Relaxed surfaces of BiMg2O4 (C2/m)

Miller indices refer to the conventional cell with roughly a = 11.0 Å, b = 6.1 Å, c = 6.5 Å, beta = 126.1°. A slab's termination, or an adsorbate's site, needn't be the most stable one. Unless it was free, the lattice is the bulk crystal's, which may come from another functional.

A (11-1) slab (12 Bi, 24 Mg and 48 O atoms), relaxed in r2SCAN with the first 30 atoms held:
84
Lattice="8.8345 0 0 -0.039 9.0393 0 0 0 27.9934" pbc="T T F"
Mg 3.259 2.905 11.741
Mg 7.657 7.425 11.741
O 6.598 2.033 12.562
O 8.771 4.178 12.612
O 2.161 6.552 12.562
O 4.334 8.698 12.612
Bi 0.019 1.843 12.74
Mg 6.636 4.103 12.74
Bi 4.417 6.363 12.74
Mg 2.199 8.623 12.74
O 2.276 1.654 12.918
O 4.5 4.028 12.868
O 6.674 6.173 12.918
O 0.064 8.548 12.868
Mg 5.614 0.781 13.738
Mg 1.177 5.301 13.738
O 4.373 1.837 14.928
O 8.771 6.357 14.928
Mg 2.238 1.704 14.995
O 2.322 3.941 15.017
Bi 4.437 3.964 14.995
O 6.551 3.988 14.973
Mg 6.636 6.224 14.995
Bi 0 8.484 14.995
O 2.114 8.507 14.973
O 6.72 8.461 15.017
O 0.103 1.572 15.063
O 4.5 6.092 15.063
Mg 7.696 2.628 16.252
Mg 3.259 7.147 16.252
Bi 4.535 2.028 7.574
Bi 0.137 6.627 7.946
O 4.632 4.228 8.151
O 6.599 6.547 8.265
O 4.61 8.612 8.423
O 6.367 1.757 8.538
O 2.593 2.163 8.475
O 8.612 4.36 8.453
O 2.357 6.114 8.518
Mg 4.473 6.504 8.454
O 8.756 8.657 8.52
Mg 2.713 4.145 8.729
Mg 6.527 4.548 8.666
Mg 6.763 8.671 8.654
Mg 1.249 0.893 9.303
O 0.081 6.378 10.396
Mg 6.553 1.974 10.518
O 0.021 2.069 10.51
Bi 0.054 4.248 10.477
Mg 2.14 6.591 10.497
O 4.242 6.728 10.507
Bi 4.361 8.892 10.478
O 6.808 4.053 10.619
O 2.259 8.722 10.607
O 4.509 1.878 10.652
O 2.149 4.233 10.662
O 6.5 8.779 10.671
O 0.115 3.931 16.914
O 2.322 1.78 17.067
O 4.373 3.785 17.128
O 2.033 5.952 17.146
O 6.685 6.162 17.07
O 8.657 8.119 17.136
O 6.587 1.37 17.192
Bi 4.437 1.498 17.216
Mg 2.128 3.836 17.163
Bi 8.764 5.927 17.183
Mg 6.556 8.297 17.222
O 4.492 8.331 17.383
Mg 5.609 4.905 18.351
Mg 2.071 1.264 19.047
Mg 7.028 1.55 19.116
O 6.971 3.581 19.122
Mg 2.265 6.075 19.142
O 1.863 3.952 19.185
O 4.265 6.092 19.185
O 4.158 1.391 19.278
O 0.133 6.176 19.252
Mg 0.012 8.28 19.275
O 6.771 8.606 19.26
O 2.102 8.254 19.436
O 0.153 1.54 19.598
Bi 4.489 8.147 19.725
Bi 0.026 3.724 20.13

A (11-1) slab (6 Bi, 12 Mg and 24 O atoms), relaxed in r2SCAN with the first 14 atoms held:
42
Lattice="6.3062 0 0 0.1452 6.3317 0 0 0 26.8036" pbc="T T F"
Mg 1.951 0.31 11.741
O 0.248 3.311 12.562
O 3.501 3.372 12.612
Mg 5.044 1.894 12.74
Bi 5.117 5.06 12.74
O 0.281 0.416 12.868
O 3.534 0.478 12.918
Mg 1.831 3.479 13.738
O 1.94 1.853 14.928
Bi 0.371 0.415 14.995
Mg 3.524 0.415 14.995
O 5.186 1.914 14.973
O 2.007 5.248 15.017
O 5.253 5.309 15.063
Bi 1.665 1.629 7.986
Mg 5.077 4.523 8.217
O 0.144 0.029 8.33
O 3.397 6.316 8.32
O 0.431 3.492 8.436
O 3.336 3.482 8.375
Mg 1.815 5.019 8.58
Mg 4.835 0.461 9.431
O 5.005 4.828 10.248
O 1.832 1.83 10.26
Mg 0.294 3.336 10.53
Bi 3.372 3.367 10.503
O 4.979 1.986 10.614
O 1.876 4.867 10.612
Mg 5.24 3.524 16.191
O 3.43 3.609 16.794
O 3.419 0.474 17.035
O 0.546 0.492 17.098
O 0.668 3.605 17.053
Mg 2.197 5.165 17.169
Bi 2.132 2.109 17.286
Mg 5.05 0.561 18.405
O 5.034 2.423 19.044
Mg 0.344 3.764 19.067
O 2.102 4.867 19.108
O 1.914 2.252 19.28
O 5.201 5.144 19.258
Bi 3.695 3.829 20.009
